Relaxed structures: Si0.5625Ge0.34375Sn0.09375/Ge on Si0.0625Ge0.9375(001)

Each layer is strained to the substrate's lattice, and an alloy is one quasirandom cell.

Bulk Si0.5625Ge0.34375Sn0.09375, strained in its (001) plane (11 Ge, 18 Si and 3 Sn atoms), relaxed in r2SCAN+rVV10:
32
Lattice="7.9719 0 0 0 7.9719 0 0 0 11.1578" pbc="T T T"
Si 0.019 4.014 0.681
Sn 3.968 4.006 0.679
Si 4.022 7.947 0.667
Si 7.94 7.947 0.677
Si 6.002 0.01 2.032
Ge 1.974 7.957 2.004
Si 1.856 4.002 2.118
Ge 6.115 3.971 2.139
Si 6.032 1.942 3.424
Ge 1.931 1.994 3.424
Ge 1.928 5.98 3.481
Ge 6.028 6.031 3.477
Ge 4.013 1.984 4.697
Si 3.981 5.984 4.723
Ge 7.939 1.943 4.92
Si 7.961 6.026 4.943
Sn 4.019 4.004 6.287
Ge 7.94 4.012 6.308
Si 7.97 7.945 6.323
Sn 3.984 7.951 6.313
Ge 1.912 3.997 7.797
Si 6.069 3.999 7.802
Si 1.857 7.964 7.751
Si 6.114 7.96 7.753
Si 1.943 1.945 9.08
Si 6.038 1.975 9.059
Si 1.947 6.032 9.13
Si 6.033 5.999 9.108
Ge 3.995 1.872 10.353
Si 3.999 6.098 10.366
Ge 0 1.989 10.503
Si 7.967 5.986 10.505

A superlattice of the two layers (66 Ge, 26 Si and 4 Sn atoms), relaxed in r2SCAN:
96
Lattice="7.9719 0 0 0 7.9719 0 0 0 33.7235" pbc="T T T"
Si 4.019 0.003 0.716
Si 7.945 0.001 0.678
Si 0.02 3.99 0.69
Sn 3.968 3.989 0.742
Ge 1.966 7.966 2.033
Si 6.012 0.023 2.051
Si 1.843 3.998 2.147
Ge 6.129 3.967 2.169
Si 6.041 1.942 3.457
Ge 1.923 1.996 3.463
Ge 1.921 5.981 3.505
Ge 6.038 6.038 3.495
Ge 4.015 1.984 4.724
Si 3.983 5.986 4.739
Ge 7.936 1.94 4.959
Si 7.961 6.028 4.97
Sn 4.021 4.008 6.312
Ge 7.938 4.015 6.333
Sn 3.983 7.949 6.339
Si 7.969 7.942 6.353
Ge 1.907 3.998 7.822
Si 6.072 4.001 7.831
Si 1.852 7.962 7.777
Si 6.116 7.958 7.78
Si 1.933 1.943 9.105
Si 6.044 1.974 9.084
Si 6.039 6.001 9.136
Si 1.938 6.033 9.158
Ge 3.994 1.867 10.359
Si 3.997 6.102 10.37
Ge 7.97 1.988 10.548
Si 7.965 5.986 10.549
Sn 3.964 4.006 11.825
Si 4.023 7.944 11.828
Si 0.017 4.014 11.892
Si 7.939 7.944 11.889
Si 5.972 0.005 13.221
Ge 2.003 7.951 13.189
Si 1.884 4.002 13.298
Ge 6.079 3.971 13.317
Si 5.992 1.944 14.602
Ge 1.972 1.993 14.6
Ge 1.974 5.975 14.668
Ge 5.988 6.024 14.668
Ge 4.011 1.99 15.973
Ge 7.94 1.955 16.01
Si 3.983 5.977 16.013
Si 7.967 6.006 16.044
Ge 3.996 4.004 17.386
Ge 7.957 4.003 17.381
Ge 3.982 7.949 17.388
Ge 7.971 7.945 17.441
Ge 1.99 3.985 18.798
Ge 5.978 3.992 18.821
Ge 2.003 7.969 18.831
Ge 5.964 7.961 18.829
Ge 1.995 1.998 20.231
Ge 5.973 1.992 20.232
Ge 1.996 5.97 20.236
Ge 5.973 5.975 20.251
Ge 7.97 1.992 21.649
Ge 3.984 1.996 21.655
Ge 0.002 5.978 21.657
Ge 3.981 5.974 21.664
Ge 0.001 0.001 23.074
Ge 3.983 0.001 23.076
Ge 0 3.983 23.073
Ge 3.985 3.983 23.076
Ge 1.992 0.002 24.498
Ge 5.979 0.001 24.496
Ge 1.995 3.984 24.491
Ge 5.976 3.985 24.489
Ge 1.997 1.998 25.914
Ge 5.977 1.999 25.914
Ge 1.997 5.975 25.911
Ge 5.977 5.973 25.911
Ge 0.002 2.009 27.326
Ge 3.986 1.995 27.339
Ge 0.001 5.966 27.324
Ge 3.987 5.979 27.338
Ge 0 0.001 28.708
Ge 3.989 0.001 28.758
Ge 0.006 3.988 28.772
Ge 3.984 3.988 28.763
Ge 1.968 0 30.141
Ge 6.008 0.003 30.148
Ge 2.001 3.989 30.202
Ge 5.975 3.986 30.185
Ge 1.98 1.965 31.587
Ge 5.999 1.978 31.587
Ge 1.98 6.01 31.595
Ge 5.998 5.998 31.58
Ge 3.99 1.883 32.971
Ge 0.004 1.994 33.043
Ge 7.967 5.983 33.042
Ge 3.998 6.094 32.972
